Relaxed crystal structures

NiVO3 (P-1), relaxed in r2SCAN+U:
{"group": "P-1", "cell": {"a": 5.389, "b": 5.363, "c": 5.494, "alpha": 53.63, "beta": 55.23, "gamma": 55.28}, "sites": [["Ni", "2i", 0.3511, 0.3525, 0.3473], ["V", "2i", 0.1611, 0.1391, 0.1416], ["O", "2i", 0.5633, 0.9365, 0.2359], ["O", "2i", 0.2285, 0.5517, 0.9603], ["O", "2i", 0.9423, 0.2222, 0.5725]]}

BaNiO2 (Pmmm), relaxed in r2SCAN+U:
{"group": "Pmmm", "cell": {"a": 3.785, "b": 3.932, "c": 4.137}, "sites": [["Ba", "1a", 0, 0, 0], ["Ni", "1h", 0.5, 0.5, 0.5], ["O", "1d", 0.5, 0, 0.5], ["O", "1f", 0.5, 0.5, 0]]}

BaMgO2 (P4/mmm), relaxed in r2SCAN+U:
{"group": "P4/mmm", "cell": {"a": 4.143, "c": 3.725}, "sites": [["Ba", "1a", 0, 0, 0], ["Mg", "1d", 0.5, 0.5, 0.5], ["O", "2e", 0, 0.5, 0.5]]}
